Relaxed surfaces of Ho3ZnN (Pnma)

Miller indices refer to the conventional cell with roughly a = 6.7 Å, b = 9.4 Å, c = 6.6 Å. A slab's termination, or an adsorbate's site, needn't be the most stable one. Unless it was free, the lattice is the bulk crystal's, which may come from another functional.

A (101) slab (24 Ho, 8 N and 8 Zn atoms), relaxed in RPBE with the first 20 atoms held:
40
Lattice="9.5087 0 0 0 9.5255 0 0 0 23.0488" pbc="T T F"
Zn 2.377 7.004 10.326
Zn 2.377 2.351 10.438
Zn 7.132 2.06 10.505
Ho 0.381 4.754 10.476
Ho 4.373 4.754 10.476
Ho 5.136 9.183 10.467
Ho 9.127 9.183 10.467
Zn 7.132 6.932 10.617
Ho 7.132 4.218 12.432
Ho 2.377 8.899 12.513
Ho 0.381 2.168 12.686
Ho 4.373 2.168 12.686
N 0 4.552 12.852
N 4.754 4.552 12.852
N 0 9.314 12.852
N 4.754 9.314 12.852
Ho 5.136 6.935 13.019
Ho 9.127 6.935 13.019
Ho 7.132 0.204 13.192
Ho 2.377 4.885 13.272
Ho 7.132 9.01 7.745
Ho 2.377 4.213 7.794
Ho 0.397 7.007 7.906
Ho 4.357 7.007 7.906
Ho 5.14 2.247 8.202
Ho 9.123 2.247 8.202
N 0.022 4.589 8.171
N 4.733 4.589 8.171
N 4.784 9.317 8.163
N 9.479 9.317 8.163
Ho 7.132 5.033 8.325
Ho 2.377 0.206 8.402
Zn 2.377 2.264 14.863
Zn 7.132 2.31 14.994
Zn 2.377 7.147 14.989
Ho 5.05 4.398 15.143
Ho 9.213 4.398 15.143
Zn 7.132 7.174 15.123
Ho 0.248 9.468 15.142
Ho 4.506 9.468 15.142

A (101) slab (24 Ho, 8 N and 8 Zn atoms), relaxed in RPBE with the first 20 atoms held:
40
Lattice="9.5087 0 0 0 9.5255 0 0 0 23.0488" pbc="T T F"
Ho 2.377 4.213 6.544
Ho 7.132 9.01 6.495
Ho 0.397 7.007 6.656
Ho 4.357 7.007 6.656
N 0.022 4.589 6.921
N 4.733 4.589 6.921
N 4.784 9.317 6.913
N 9.479 9.317 6.913
Ho 5.14 2.247 6.952
Ho 9.123 2.247 6.952
Ho 7.132 5.033 7.075
Ho 2.377 0.206 7.152
Zn 2.377 7.004 9.076
Zn 2.377 2.351 9.188
Ho 0.381 4.754 9.226
Ho 4.373 4.754 9.226
Ho 5.136 9.183 9.217
Ho 9.127 9.183 9.217
Zn 7.132 2.06 9.255
Zn 7.132 6.932 9.367
Ho 7.132 4.37 11.239
Ho 2.377 9.115 11.292
Ho 0.176 2.162 11.425
Ho 4.579 2.162 11.425
N 4.783 4.538 11.668
N 9.48 4.538 11.668
Ho 4.926 6.928 11.725
Ho 9.337 6.928 11.725
N 0.029 9.308 11.654
N 4.726 9.308 11.654
Ho 7.132 9.49 11.891
Ho 2.377 4.658 11.965
Zn 2.377 2.137 13.519
Zn 7.132 2.249 13.563
Zn 2.377 7.033 13.63
Zn 7.132 6.997 13.696
Ho 5.012 4.418 13.911
Ho 9.251 4.418 13.911
Ho 0.206 9.438 13.902
Ho 4.548 9.438 13.902

A (101) slab (24 Ho, 8 N and 8 Zn atoms), relaxed in RPBE with the first 20 atoms held:
40
Lattice="9.5087 0 0 0 9.5255 0 0 0 23.0488" pbc="T T F"
Ho 5.05 4.398 6.656
Ho 9.213 4.398 6.656
Zn 7.132 7.174 6.676
Ho 0.248 9.468 6.657
Ho 4.506 9.468 6.657
Zn 7.132 2.31 6.805
Zn 2.377 7.147 6.81
Zn 2.377 2.264 6.936
Ho 2.377 4.885 8.526
Ho 7.132 0.204 8.607
Ho 5.136 6.935 8.78
Ho 9.127 6.935 8.78
N 0 4.552 8.946
N 4.754 4.552 8.946
N 0 9.314 8.946
N 4.754 9.314 8.946
Ho 0.381 2.168 9.113
Ho 4.373 2.168 9.113
Ho 2.377 8.899 9.286
Ho 7.132 4.218 9.367
Ho 0.338 4.788 11.344
Ho 4.416 4.787 11.344
Zn 7.132 6.9 11.274
Zn 7.133 2.058 11.364
Zn 2.379 2.287 11.435
Ho 5.098 9.204 11.352
Ho 9.164 9.203 11.352
Zn 2.378 7.016 11.573
Ho 2.377 0.19 13.487
Ho 5.127 2.249 13.627
Ho 9.136 2.248 13.628
Ho 7.132 5.015 13.555
N 0.022 4.594 13.65
N 4.734 4.594 13.65
N 4.786 9.322 13.665
N 9.478 9.322 13.665
Ho 0.382 7.011 13.932
Ho 4.372 7.01 13.931
Ho 2.377 4.227 13.989
Ho 7.131 9.017 14.052

A (101) slab with O added as an adsorbate (24 Ho, 8 N, 1 O and 8 Zn atoms), relaxed in RPBE with the first 20 atoms held:
41
Lattice="9.5087 0 0 0 9.5255 0 0 0 23.0488" pbc="T T F"
Ho 5.05 4.398 6.656
Ho 9.213 4.398 6.656
Zn 7.132 7.174 6.676
Ho 0.248 9.468 6.657
Ho 4.506 9.468 6.657
Zn 7.132 2.31 6.805
Zn 2.377 7.147 6.81
Zn 2.377 2.264 6.936
Ho 2.377 4.885 8.526
Ho 7.132 0.204 8.607
Ho 5.136 6.935 8.78
Ho 9.127 6.935 8.78
N 0 4.552 8.946
N 4.754 4.552 8.946
N 0 9.314 8.946
N 4.754 9.314 8.946
Ho 0.381 2.168 9.113
Ho 4.373 2.168 9.113
Ho 2.377 8.899 9.286
Ho 7.132 4.218 9.367
Zn 7.132 6.891 11.256
Zn 7.132 2.056 11.376
Zn 2.377 2.315 11.395
Ho 0.343 4.778 11.351
Ho 4.412 4.778 11.351
Ho 5.084 9.179 11.362
Ho 9.179 9.179 11.362
Zn 2.378 7 11.508
Ho 2.377 0.262 13.4
Ho 7.132 4.998 13.541
Ho 5.115 2.239 13.642
Ho 9.149 2.239 13.642
N 0.009 4.59 13.643
N 4.746 4.59 13.643
N 0.002 9.316 13.677
N 4.753 9.316 13.677
Ho 0.489 6.96 14.01
Ho 4.267 6.96 14.01
Ho 7.132 8.982 14.027
Ho 2.378 4.307 14.098
O 2.378 6.368 14.937

A (101) slab with O added as an adsorbate (24 Ho, 8 N, 1 O and 8 Zn atoms), relaxed in RPBE with the first 20 atoms held:
41
Lattice="9.5087 0 0 0 9.5255 0 0 0 23.0488" pbc="T T F"
Ho 5.05 4.398 6.656
Ho 9.213 4.398 6.656
Zn 7.132 7.174 6.676
Ho 0.248 9.468 6.657
Ho 4.506 9.468 6.657
Zn 7.132 2.31 6.805
Zn 2.377 7.147 6.81
Zn 2.377 2.264 6.936
Ho 2.377 4.885 8.526
Ho 7.132 0.204 8.607
Ho 5.136 6.935 8.78
Ho 9.127 6.935 8.78
N 0 4.552 8.946
N 4.754 4.552 8.946
N 0 9.314 8.946
N 4.754 9.314 8.946
Ho 0.381 2.168 9.113
Ho 4.373 2.168 9.113
Ho 2.377 8.899 9.286
Ho 7.132 4.218 9.367
Zn 7.121 6.873 11.217
Zn 7.113 2.048 11.364
Zn 2.379 2.292 11.438
Ho 0.326 4.808 11.352
Ho 4.452 4.782 11.362
Ho 5.09 9.194 11.368
Ho 9.173 9.187 11.352
Zn 2.375 7.01 11.555
Ho 2.352 0.188 13.493
Ho 9.116 2.24 13.619
N 0.031 4.587 13.642
N 9.485 9.33 13.644
Ho 5.138 2.241 13.669
N 4.738 4.616 13.692
Ho 7.15 5.105 13.662
N 4.768 9.294 13.689
Ho 4.251 6.997 13.902
Ho 2.365 4.212 13.983
Ho 7.143 8.921 14.049
Ho 0.284 6.987 14.06
O 7.664 6.938 14.766

A (010) slab (12 Ho, 4 N and 4 Zn atoms), relaxed in RPBE with the first 10 atoms held:
20
Lattice="6.6856 0 0 0 6.7852 0 0 0 22.853" pbc="T T F"
Ho 3.708 3.385 6.512
Ho 6.32 6.777 6.512
Zn 3.345 0.12 6.724
Zn 6.683 3.512 6.724
Ho 1.551 1.812 8.416
Ho 1.791 5.205 8.416
N 0 0 8.797
N 3.343 3.393 8.797
Ho 4.894 1.581 9.179
Ho 5.134 4.973 9.179
Ho 0.485 0.048 11.188
Zn 6.591 3.231 11.238
Ho 2.858 3.441 11.188
Zn 3.437 6.624 11.238
Ho 4.789 1.461 13.354
Ho 5.239 4.854 13.354
N 0.063 0.028 13.496
N 3.28 3.421 13.496
Ho 1.423 1.922 13.871
Ho 1.92 5.315 13.871

A (010) slab (12 Ho, 4 N and 4 Zn atoms), relaxed in RPBE with the first 10 atoms held:
20
Lattice="6.6856 0 0 0 6.7852 0 0 0 22.853" pbc="T T F"
Ho 1.422 1.941 6.485
Ho 1.92 5.333 6.485
N 0.068 0.046 6.88
N 3.275 3.439 6.88
Ho 4.789 1.477 7.054
Ho 5.24 4.87 7.054
Ho 0.533 0.057 9.179
Zn 6.607 3.265 9.179
Ho 2.81 3.45 9.179
Zn 3.421 6.658 9.179
Ho 4.98 1.674 11.25
Ho 5.049 5.066 11.25
N 6.657 0.01 11.617
N 3.371 3.402 11.617
Ho 1.649 1.727 11.834
Ho 1.693 5.119 11.834
Zn 3.36 0.024 13.557
Zn 6.668 3.417 13.557
Ho 6.408 0.003 13.858
Ho 3.62 3.396 13.858

A (010) slab with C added as an adsorbate (1 C, 12 Ho, 4 N and 4 Zn atoms), relaxed in RPBE with the first 10 atoms held:
21
Lattice="6.6856 0 0 0 6.7852 0 0 0 22.853" pbc="T T F"
Ho 3.708 3.385 6.512
Ho 6.32 6.777 6.512
Zn 3.345 0.12 6.724
Zn 6.683 3.512 6.724
Ho 1.551 1.812 8.416
Ho 1.791 5.205 8.416
N 0 0 8.797
N 3.343 3.393 8.797
Ho 4.894 1.581 9.179
Ho 5.134 4.973 9.179
Ho 0.489 0.01 11.165
Ho 2.869 3.416 11.178
Zn 3.44 6.691 11.23
Zn 6.55 3.304 11.261
Ho 5.047 1.715 13.35
Ho 5.064 5.031 13.328
N 3.304 3.371 13.44
N 0.083 6.757 13.427
C 0.03 3.368 13.646
Ho 1.648 1.713 13.889
Ho 1.643 5.038 13.913

A (010) slab (12 Ho, 4 N and 4 Zn atoms), relaxed in RPBE with the first 10 atoms held:
20
Lattice="6.6856 0 0 0 6.7852 0 0 0 22.853" pbc="T T F"
Ho 3.708 3.385 6.512
Ho 6.32 6.777 6.512
Zn 3.345 0.12 6.724
Zn 6.683 3.512 6.724
Ho 1.551 1.812 8.416
Ho 1.791 5.205 8.416
N 0 0 8.797
N 3.343 3.393 8.797
Ho 4.894 1.581 9.179
Ho 5.134 4.973 9.179
Ho 0.48 0.04 11.173
Ho 2.863 3.433 11.173
Zn 6.604 3.32 11.288
Zn 3.425 6.712 11.289
Ho 5.007 1.695 13.343
Ho 5.022 5.088 13.344
N 3.286 3.385 13.489
N 0.057 6.777 13.489
Ho 1.672 1.703 13.856
Ho 1.672 5.095 13.856

A (010) slab with O added as an adsorbate (12 Ho, 4 N, 1 O and 4 Zn atoms), relaxed in RPBE with the first 10 atoms held:
21
Lattice="6.6856 0 0 0 6.7852 0 0 0 22.853" pbc="T T F"
Ho 3.708 3.385 6.512
Ho 6.32 6.777 6.512
Zn 3.345 0.12 6.724
Zn 6.683 3.512 6.724
Ho 1.551 1.812 8.416
Ho 1.791 5.205 8.416
N 0 0 8.797
N 3.343 3.393 8.797
Ho 4.894 1.581 9.179
Ho 5.134 4.973 9.179
Ho 0.463 0.062 11.215
Zn 6.582 3.221 11.193
Ho 2.89 3.481 11.207
Zn 3.417 6.605 11.163
Ho 4.687 1.362 13.295
N 0.004 0.038 13.5
N 3.3 3.364 13.499
Ho 5.336 4.758 13.516
Ho 1.339 2.066 13.909
Ho 1.837 5.319 13.969
O 0.32 3.839 14.634

A (010) slab with O added as an adsorbate (12 Ho, 4 N, 1 O and 4 Zn atoms), relaxed in RPBE with the first 10 atoms held:
21
Lattice="6.6856 0 0 0 6.7852 0 0 0 22.853" pbc="T T F"
Ho 3.708 3.385 6.512
Ho 6.32 6.777 6.512
Zn 3.345 0.12 6.724
Zn 6.683 3.512 6.724
Ho 1.551 1.812 8.416
Ho 1.791 5.205 8.416
N 0 0 8.797
N 3.343 3.393 8.797
Ho 4.894 1.581 9.179
Ho 5.134 4.973 9.179
Zn 6.635 3.242 11.113
Ho 0.446 0.048 11.204
Ho 2.918 3.417 11.211
Zn 3.448 6.653 11.269
Ho 5.363 4.75 13.44
N 3.258 3.447 13.504
N 0.092 6.761 13.511
Ho 4.828 1.496 13.588
Ho 2.045 5.427 13.816
Ho 1.359 2.007 13.851
O 6.245 3.02 14.457
